Relaxed surfaces of Zr5Bi2C3 (R-3m)

Miller indices refer to the conventional cell with roughly a = 3.5 Å, c = 50.7 Å. A slab's termination, or an adsorbate's site, needn't be the most stable one. Unless it was free, the lattice is the bulk crystal's, which may come from another functional.

A (0001) slab with Bi2CZr2 beyond the crystal's formula (Bi4C4Zr7), relaxed in r2SCAN:
15
Lattice="3.4458 0 0 -1.7229 2.9842 0 0 0 39.3798" pbc="T T F"
Bi 0 0 7.374
Zr 0 1.989 9.898
C 1.723 0.995 11.112
Zr 0 0 12.327
Bi 0 1.989 14.748
Zr 0 0 17.166
C 1.723 0.995 18.298
Zr 0 1.989 19.69
C 0 0 21.081
Zr 1.723 0.995 22.214
Bi 0 1.989 24.632
Zr 1.723 0.995 27.053
C 0 0 28.267
Zr 0 1.989 29.482
Bi 1.723 0.995 32.006

A (0001) slab with Bi2C2Zr3 beyond the crystal's formula (Bi4C5Zr8), relaxed in r2SCAN:
17
Lattice="3.4458 0 0 -1.7229 2.9842 0 0 0 42.0275" pbc="T T F"
Bi 0 0 7.371
Zr 1.723 0.995 9.905
C 0 1.989 11.043
Zr 0 0 12.449
C 1.723 0.995 13.836
Zr 0 1.989 14.973
Bi 0 0 17.392
Zr 0 1.989 19.816
C 1.723 0.995 21.014
Zr 0 0 22.212
Bi 0 1.989 24.635
Zr 0 0 27.054
C 1.723 0.995 28.192
Zr 0 1.989 29.578
C 0 0 30.985
Zr 1.723 0.995 32.123
Bi 0 1.989 34.656
